Relaxed surfaces of ZrSc4N5 (I4/m)

Miller indices refer to the conventional cell with roughly a = 7.1 Å, c = 4.5 Å. A slab's termination, or an adsorbate's site, needn't be the most stable one. Unless it was free, the lattice is the bulk crystal's, which may come from another functional.

A (001) slab (25 N, 20 Sc and 5 Zr atoms), relaxed in r2SCAN+rVV10:
50
Lattice="7.1215 0 0 0 7.1215 0 0 0 24.0085" pbc="T T F"
N 5.003 0.705 7.521
N 0.705 2.118 7.521
N 3.561 3.561 7.549
N 6.416 5.003 7.521
N 2.118 6.416 7.521
Zr 0 0 7.599
Sc 2.855 1.42 7.569
Sc 5.701 2.855 7.569
Sc 1.42 4.266 7.569
Sc 4.266 5.701 7.569
N 0 0 9.713
N 2.852 1.43 9.729
N 5.692 2.852 9.729
N 1.43 4.27 9.729
N 4.27 5.692 9.729
Sc 4.967 0.709 9.774
Sc 0.709 2.155 9.774
Zr 3.561 3.561 9.769
Sc 6.412 4.967 9.774
Sc 2.155 6.412 9.774
Zr 0 0 12.004
N 4.992 0.709 12.004
Sc 2.853 1.413 12.004
N 0.709 2.13 12.004
Sc 5.708 2.853 12.004
N 3.561 3.561 12.004
Sc 1.413 4.269 12.004
N 6.413 4.992 12.004
Sc 4.269 5.708 12.004
N 2.13 6.413 12.004
Sc 4.967 0.709 14.235
Sc 0.709 2.155 14.235
Zr 3.561 3.561 14.24
Sc 6.412 4.967 14.235
Sc 2.155 6.412 14.235
N 0 0 14.295
N 2.852 1.43 14.279
N 5.692 2.852 14.279
N 1.43 4.27 14.279
N 4.27 5.692 14.279
Zr 0 0 16.41
Sc 2.855 1.42 16.439
Sc 5.701 2.855 16.439
Sc 1.42 4.266 16.439
Sc 4.266 5.701 16.439
N 5.003 0.705 16.487
N 0.705 2.118 16.487
N 3.561 3.561 16.46
N 6.416 5.003 16.487
N 2.118 6.416 16.487

A (310) slab (25 N, 20 Sc and 5 Zr atoms), relaxed in r2SCAN+rVV10:
50
Lattice="4.5043 0 0 2.2521 11.2601 0 0 0 24.03" pbc="T T F"
N 4.504 0.026 7.522
N 2.252 2.253 7.529
N 4.504 4.481 7.533
N 2.252 6.755 7.541
Zr 4.504 2.254 7.6
Sc 2.252 4.54 7.596
Sc 4.504 6.751 7.577
Sc 2.252 8.991 7.565
N 4.504 9.008 7.558
Sc 4.504 11.242 7.582
N 4.504 2.253 9.702
N 4.504 6.76 9.745
N 2.252 9.008 9.74
N 4.504 11.254 9.739
Sc 2.252 2.246 9.788
N 2.252 4.506 9.751
Sc 4.504 4.53 9.775
Sc 2.252 6.752 9.77
Zr 4.504 9.003 9.783
Sc 2.252 11.251 9.787
Sc 2.252 0.009 12.002
N 4.504 0.003 12.013
Sc 4.504 2.242 12.005
N 2.252 2.258 12.007
Zr 2.252 4.504 12.015
N 4.504 4.504 12.015
N 2.252 6.75 12.023
Sc 4.504 6.766 12.025
Sc 2.252 8.999 12.028
N 4.504 9.005 12.017
Zr 4.504 0.005 14.247
Sc 2.252 6.762 14.242
Sc 4.504 9.017 14.243
N 2.252 0 14.29
N 4.504 2.248 14.285
Sc 2.252 2.256 14.26
N 2.252 4.502 14.279
Sc 4.504 4.478 14.255
N 4.504 6.755 14.328
N 2.252 9.014 14.291
Sc 2.252 4.468 16.434
Zr 4.504 6.754 16.43
Sc 2.252 9.026 16.448
N 0 0 16.472
Sc 2.252 0.017 16.465
N 2.252 2.253 16.489
Sc 4.504 2.257 16.453
N 4.504 4.527 16.497
N 2.252 6.755 16.501
N 4.504 8.982 16.508
